Relaxed structures: P4/mmm NbRu(101) on P4/mmm TaRu(101)

1 cell of NbRu(101) on 1 of TaRu(101), with [010] along [010]; the film is strained by +0.1% and −0.3% in the plane and +0.2% along its normal. The learned potential PET-MAD placed the film on the substrate, for up to three pairs of terminations. DFT then relaxed up to 6 Å on each side of the interface, with the rest of the substrate held and the rest of the film rigid, and the same atoms of each slab alone.

The interface (6 Nb, 12 Ru and 6 Ta atoms), relaxed in r2SCAN+rVV10:
24
Lattice="3.0418 0 0 0 4.5458 0 0 0 38.4" pbc="T T F"
Ta 0.001 3.039 6.735
Ru 1.524 0.77 6.946
Ta 0 0.764 8.986
Ru 1.519 3.041 8.999
Ru 1.521 0.712 11.265
Ta 0 2.985 11.265
Ru 1.525 2.952 13.375
Ta 0.002 0.622 13.616
Ta 0.024 2.429 15.721
Ru 1.541 0.115 15.903
Ru 1.546 2.369 18.013
Ta 0.025 0.106 18.067
Ru 1.551 0.126 20.164
Nb 0.027 2.432 20.428
Nb 0.038 0.715 22.413
Ru 1.557 3.021 22.735
Ru 1.56 0.758 24.848
Nb 0.038 3.033 24.806
Nb 0.041 0.78 27.065
Ru 1.561 3.053 27.065
Nb 0.042 3.123 29.31
Ru 1.559 0.863 29.4
Ru 1.568 3.137 31.385
Nb 0.041 0.851 31.619

The slab of P4/mmm TaRu(101) alone (6 Ru and 6 Ta atoms), relaxed in r2SCAN+rVV10:
12
Lattice="3.0418 0 0 0 4.5458 0 0 0 25.6" pbc="T T F"
Ta 0.001 3.039 7.131
Ru 1.524 0.77 7.343
Ta 0 0.764 9.383
Ru 1.519 3.041 9.396
Ru 1.521 0.712 11.662
Ta 0 2.985 11.662
Ru 1.519 2.941 13.783
Ta 3.039 0.613 13.993
Ta 3.034 2.429 16.179
Ru 1.518 0.108 16.311
Ru 1.513 2.391 18.272
Ta 3.036 0.141 18.478

The strained slab of P4/mmm NbRu(101) alone (6 Nb and 6 Ru atoms), relaxed in r2SCAN+rVV10:
12
Lattice="3.0418 0 0 0 4.5458 0 0 0 25.6" pbc="T T F"
Nb 0.075 2.432 7.098
Ru 1.596 0.148 7.341
Ru 1.595 2.392 9.27
Nb 0.074 0.153 9.448
Nb 0.079 2.903 11.582
Ru 1.599 0.701 11.831
Nb 0.08 0.72 13.938
Ru 1.6 2.993 13.938
Nb 0.081 3.063 16.183
Ru 1.598 0.802 16.274
Ru 1.607 3.077 18.259
Nb 0.08 0.79 18.493
